Relaxed surfaces of PdS2 (Pbca)

Miller indices refer to the conventional cell with roughly a = 5.5 Å, b = 5.5 Å, c = 7.5 Å. A slab's termination, or an adsorbate's site, needn't be the most stable one. Unless it was free, the lattice is the bulk crystal's, which may come from another functional.

A (001) slab (4 Pd and 8 S atoms), relaxed in RPBE:
12
Lattice="5.5055 0 0 0 5.5868 0 0 0 19.2633" pbc="T T F"
S 0.571 0.616 6.03
S 2.182 3.409 6.03
Pd 2.753 0 6.676
Pd 0 2.793 6.676
S 3.323 2.177 7.323
S 4.935 4.971 7.323
S 0.571 2.177 11.94
S 2.182 4.971 11.94
Pd 0 0 12.587
Pd 2.753 2.793 12.587
S 3.324 0.616 13.233
S 4.934 3.409 13.233

A (001) slab with N added as an adsorbate (1 N, 4 Pd and 8 S atoms), relaxed in RPBE with the first 6 atoms held:
13
Lattice="5.5055 0 0 0 5.5868 0 0 0 19.2633" pbc="T T F"
S 0.571 0.616 4.78
S 2.182 3.409 4.78
Pd 2.753 0 5.426
Pd 0 2.793 5.426
S 3.323 2.177 6.073
S 4.935 4.971 6.073
S 0.609 2.616 10.957
S 2.295 5.269 11.125
Pd 0.087 0.41 11.685
Pd 2.689 3.05 11.947
S 3.381 0.884 12.449
S 0.012 3.834 12.753
N 4.1 3.555 13.268

A (001) slab with N added as an adsorbate (1 N, 4 Pd and 8 S atoms), relaxed in RPBE with the first 6 atoms held:
13
Lattice="5.5055 0 0 0 5.5868 0 0 0 19.2633" pbc="T T F"
S 0.571 0.616 4.78
S 2.182 3.409 4.78
Pd 2.753 0 5.426
Pd 0 2.793 5.426
S 3.323 2.177 6.073
S 4.935 4.971 6.073
S 1.828 4.423 11.165
S 0.214 1.642 11.251
Pd 2.406 2.28 11.911
Pd 5.18 5.041 11.932
S 4.611 2.868 12.571
S 3.04 0.133 12.683
N 2.79 5.565 14.16

A (001) slab with N added as an adsorbate (1 N, 4 Pd and 8 S atoms), relaxed in RPBE with the first 6 atoms held:
13
Lattice="5.5055 0 0 0 5.5868 0 0 0 19.2633" pbc="T T F"
S 0.571 0.616 4.78
S 2.182 3.409 4.78
Pd 2.753 0 5.426
Pd 0 2.793 5.426
S 3.323 2.177 6.073
S 4.935 4.971 6.073
S 5.059 1.888 10.852
S 1.111 4.653 11.017
Pd 4.429 5.333 11.548
Pd 1.749 2.466 11.551
S 3.938 3.135 12.137
N 1.409 5.026 12.651
S 2.582 0.602 12.812
